Relaxed surfaces of TiCuGe (P-62m)

Miller indices refer to the conventional cell with roughly a = 6.3 Å, c = 3.8 Å. A slab's termination, or an adsorbate's site, needn't be the most stable one. Unless it was free, the lattice is the bulk crystal's, which may come from another functional.

A (11-21) slab (24 Cu, 24 Ge and 24 Ti atoms), relaxed in RPBE with the first 36 atoms held:
72
Lattice="10.0494 0 0 0 11.0331 0 0 0 23.3502" pbc="T T F"
Ge 5.071 1.914 5.987
Ge 0.047 3.603 5.987
Ge 0.047 7.43 5.987
Ge 5.071 9.119 5.987
Ti 2.389 2.41 6.44
Ti 7.414 3.107 6.44
Ti 7.414 7.926 6.44
Ti 2.389 8.624 6.44
Cu 9.513 1.294 6.693
Cu 4.488 4.222 6.693
Cu 4.488 6.811 6.693
Cu 9.513 9.739 6.693
Ti 6.802 0 6.977
Ti 1.777 5.517 6.977
Ge 1.498 0 7.21
Cu 4.03 0 7.232
Ge 6.523 5.517 7.21
Cu 9.054 5.517 7.232
Ge 8.031 1.839 8.563
Ge 3.006 3.678 8.563
Ge 3.006 7.355 8.563
Ge 8.031 9.194 8.563
Ti 5.365 2.339 8.751
Ti 0.34 3.178 8.751
Ti 0.34 7.855 8.751
Ti 5.365 8.694 8.751
Cu 2.513 1.347 9.165
Cu 7.538 4.169 9.165
Cu 7.538 6.864 9.165
Cu 2.513 9.686 9.165
Ti 9.841 0 9.42
Ti 4.816 5.517 9.42
Ge 4.509 0 9.795
Cu 6.998 0 9.823
Cu 1.973 5.517 9.823
Ge 9.534 5.517 9.795
Ge 0.97 1.835 11.01
Ge 5.995 3.682 11.01
Ge 5.995 7.351 11.01
Ge 0.97 9.198 11.01
Ti 8.354 2.379 11.283
Ti 3.329 3.137 11.283
Ti 3.329 7.896 11.283
Ti 8.354 8.654 11.283
Cu 5.465 1.351 11.658
Cu 0.44 4.165 11.658
Cu 0.44 6.868 11.658
Cu 5.465 9.682 11.658
Ti 2.809 0 11.961
Ti 7.833 5.517 11.961
Ge 7.534 0 12.195
Ge 2.509 5.517 12.195
Cu 10.028 0 12.293
Cu 5.003 5.517 12.293
Ti 1.33 2.245 13.604
Ti 6.355 3.271 13.604
Ti 6.355 7.762 13.604
Ti 1.33 8.788 13.604
Ge 4.02 1.924 13.719
Ge 9.045 3.593 13.719
Ge 9.045 7.44 13.719
Ge 4.02 9.109 13.719
Ti 5.798 0 14.13
Cu 8.442 1.282 14.126
Cu 3.417 4.235 14.126
Ti 0.773 5.517 14.13
Cu 3.417 6.798 14.126
Cu 8.442 9.751 14.126
Cu 2.839 0 14.602
Cu 7.864 5.517 14.602
Ge 0.452 0 14.791
Ge 5.477 5.517 14.791

A (11-21) slab (24 Cu, 24 Ge and 24 Ti atoms), relaxed in RPBE with the first 36 atoms held:
72
Lattice="10.0494 0 0 0 11.0331 0 0 0 23.3502" pbc="T T F"
Ge 0.464 0 6.068
Ge 5.489 5.517 6.068
Cu 2.84 0 6.307
Cu 7.864 5.517 6.307
Ti 5.759 0 6.701
Cu 8.458 1.293 6.71
Cu 3.433 4.224 6.71
Ti 0.734 5.517 6.701
Cu 3.433 6.809 6.71
Cu 8.458 9.74 6.71
Ge 4.013 1.924 7.197
Ti 1.327 2.261 7.239
Ti 6.351 3.255 7.239
Ge 9.037 3.593 7.197
Ge 9.037 7.44 7.197
Ti 6.351 7.778 7.239
Ti 1.327 8.772 7.239
Ge 4.013 9.11 7.197
Ge 7.515 0 8.592
Cu 10.004 0 8.563
Ge 2.49 5.517 8.592
Cu 4.979 5.517 8.563
Ti 2.797 0 8.966
Ti 7.822 5.517 8.966
Cu 5.519 1.347 9.222
Cu 0.494 4.169 9.222
Cu 0.494 6.864 9.222
Cu 5.519 9.686 9.222
Ti 8.371 2.339 9.636
Ti 3.346 3.178 9.636
Ti 3.346 7.855 9.636
Ti 8.371 8.694 9.636
Ge 0.987 1.839 9.823
Ge 6.012 3.678 9.823
Ge 6.012 7.355 9.823
Ge 0.987 9.194 9.823
Cu 7.009 0 11.025
Cu 1.984 5.517 11.025
Ge 4.527 0 11.125
Ge 9.552 5.517 11.125
Ti 9.917 0 11.452
Ti 4.892 5.517 11.452
Cu 2.497 1.317 11.716
Cu 7.521 4.199 11.716
Cu 7.521 6.834 11.716
Cu 2.497 9.716 11.716
Ti 5.415 2.346 12.142
Ti 0.39 3.17 12.142
Ti 0.39 7.863 12.142
Ti 5.415 8.687 12.142
Ge 8.078 1.825 12.235
Ge 3.053 3.692 12.235
Ge 3.053 7.341 12.235
Ge 8.078 9.208 12.235
Ge 1.522 0 13.693
Cu 4.046 0 13.671
Ge 6.546 5.517 13.693
Cu 9.071 5.517 13.671
Ti 6.824 0 13.852
Ti 1.799 5.517 13.852
Cu 9.523 1.291 14.156
Cu 4.498 4.225 14.156
Cu 4.498 6.808 14.156
Cu 9.523 9.742 14.156
Ti 2.425 2.433 14.392
Ti 7.449 3.084 14.392
Ti 7.449 7.949 14.392
Ti 2.425 8.6 14.392
Ge 5.105 1.922 14.879
Ge 0.08 3.595 14.879
Ge 0.08 7.439 14.879
Ge 5.105 9.111 14.879

A (11-21) slab with H added as an adsorbate (24 Cu, 24 Ge, 1 H and 24 Ti atoms, net moment 0.8 μB), relaxed in RPBE with the first 36 atoms held:
73
Lattice="10.0494 0 0 0 11.0331 0 0 0 23.3502" pbc="T T F"
Ge 5.071 1.914 5.987
Ge 0.047 3.603 5.987
Ge 0.047 7.43 5.987
Ge 5.071 9.119 5.987
Ti 2.389 2.41 6.44
Ti 7.414 3.107 6.44
Ti 7.414 7.926 6.44
Ti 2.389 8.624 6.44
Cu 9.513 1.294 6.693
Cu 4.488 4.222 6.693
Cu 4.488 6.811 6.693
Cu 9.513 9.739 6.693
Ti 6.802 0 6.977
Ti 1.777 5.517 6.977
Ge 1.498 0 7.21
Cu 4.03 0 7.232
Ge 6.523 5.517 7.21
Cu 9.054 5.517 7.232
Ge 8.031 1.839 8.563
Ge 3.006 3.678 8.563
Ge 3.006 7.355 8.563
Ge 8.031 9.194 8.563
Ti 5.365 2.339 8.751
Ti 0.34 3.178 8.751
Ti 0.34 7.855 8.751
Ti 5.365 8.694 8.751
Cu 2.513 1.347 9.165
Cu 7.538 4.169 9.165
Cu 7.538 6.864 9.165
Cu 2.513 9.686 9.165
Ti 9.841 0 9.42
Ti 4.816 5.517 9.42
Ge 4.509 0 9.795
Cu 6.998 0 9.823
Cu 1.973 5.517 9.823
Ge 9.534 5.517 9.795
Ge 0.977 1.833 11.024
Ge 5.997 3.685 11.01
Ge 5.998 7.352 11.007
Ge 0.972 9.192 11.012
Ti 8.353 2.359 11.271
Ti 3.335 3.15 11.269
Ti 3.341 7.899 11.264
Ti 8.365 8.638 11.289
Cu 5.478 1.35 11.646
Cu 0.441 4.16 11.652
Cu 0.438 6.861 11.674
Cu 5.47 9.679 11.652
Ti 2.806 11.025 11.95
Ti 7.831 5.529 11.957
Ge 2.508 5.534 12.198
Ge 7.54 11.014 12.194
Cu 5.001 5.519 12.297
Cu 10.032 11.031 12.295
Ti 1.308 2.301 13.642
Ti 6.309 3.276 13.607
Ti 6.357 7.763 13.602
Ti 1.33 8.786 13.605
Ge 4.017 1.904 13.663
Ge 8.988 3.582 13.68
Ge 9.055 7.423 13.75
Ge 4.025 9.127 13.702
Ti 5.806 0.01 14.123
Cu 8.425 1.275 14.125
Ti 0.76 5.43 14.127
Cu 3.426 6.826 14.093
Cu 8.455 9.742 14.129
Cu 3.424 4.222 14.165
Cu 2.835 0.008 14.591
Cu 7.84 5.506 14.603
Ge 0.455 0.019 14.785
H 1.811 3.888 14.801
Ge 5.457 5.536 14.809

A (11-21) slab with N added as an adsorbate (24 Cu, 24 Ge, 1 N and 24 Ti atoms, net moment 2.3 μB), relaxed in RPBE with the first 36 atoms held:
73
Lattice="10.0494 0 0 0 11.0331 0 0 0 23.3502" pbc="T T F"
Ge 5.071 1.914 5.987
Ge 0.047 3.603 5.987
Ge 0.047 7.43 5.987
Ge 5.071 9.119 5.987
Ti 2.389 2.41 6.44
Ti 7.414 3.107 6.44
Ti 7.414 7.926 6.44
Ti 2.389 8.624 6.44
Cu 9.513 1.294 6.693
Cu 4.488 4.222 6.693
Cu 4.488 6.811 6.693
Cu 9.513 9.739 6.693
Ti 6.802 0 6.977
Ti 1.777 5.517 6.977
Ge 1.498 0 7.21
Cu 4.03 0 7.232
Ge 6.523 5.517 7.21
Cu 9.054 5.517 7.232
Ge 8.031 1.839 8.563
Ge 3.006 3.678 8.563
Ge 3.006 7.355 8.563
Ge 8.031 9.194 8.563
Ti 5.365 2.339 8.751
Ti 0.34 3.178 8.751
Ti 0.34 7.855 8.751
Ti 5.365 8.694 8.751
Cu 2.513 1.347 9.165
Cu 7.538 4.169 9.165
Cu 7.538 6.864 9.165
Cu 2.513 9.686 9.165
Ti 9.841 0 9.42
Ti 4.816 5.517 9.42
Ge 4.509 0 9.795
Cu 6.998 0 9.823
Cu 1.973 5.517 9.823
Ge 9.534 5.517 9.795
Ge 0.968 1.831 11.003
Ge 5.997 7.36 11.012
Ge 0.964 9.192 11.006
Ge 6.014 3.673 11.052
Ti 8.366 2.367 11.247
Ti 3.316 3.175 11.221
Ti 3.342 7.928 11.3
Ti 8.354 8.674 11.263
Cu 0.472 4.17 11.631
Cu 0.442 6.869 11.649
Cu 5.469 1.36 11.673
Cu 5.468 9.695 11.677
Ti 7.841 5.517 11.924
Ti 2.779 10.999 11.927
Ge 7.54 0.003 12.188
Ge 2.526 5.539 12.194
Cu 10.023 0.001 12.303
Cu 5.022 5.52 12.302
Ge 3.9 1.923 13.581
Ti 1.267 2.243 13.596
Ge 9.06 3.635 13.621
Ti 6.342 7.744 13.608
Ti 1.346 8.774 13.603
Ge 9.048 7.412 13.688
Ge 4.053 9.135 13.754
Ti 6.325 3.115 13.875
Cu 8.491 9.713 14.046
Cu 3.412 4.231 14.123
Ti 0.789 5.51 14.124
Cu 3.437 6.813 14.121
Cu 8.526 1.31 14.216
Ti 5.859 0.2 14.256
Cu 2.835 0.008 14.583
Cu 7.843 5.51 14.563
Ge 5.466 5.511 14.82
Ge 0.472 11.003 14.815
N 6.699 1.658 14.984
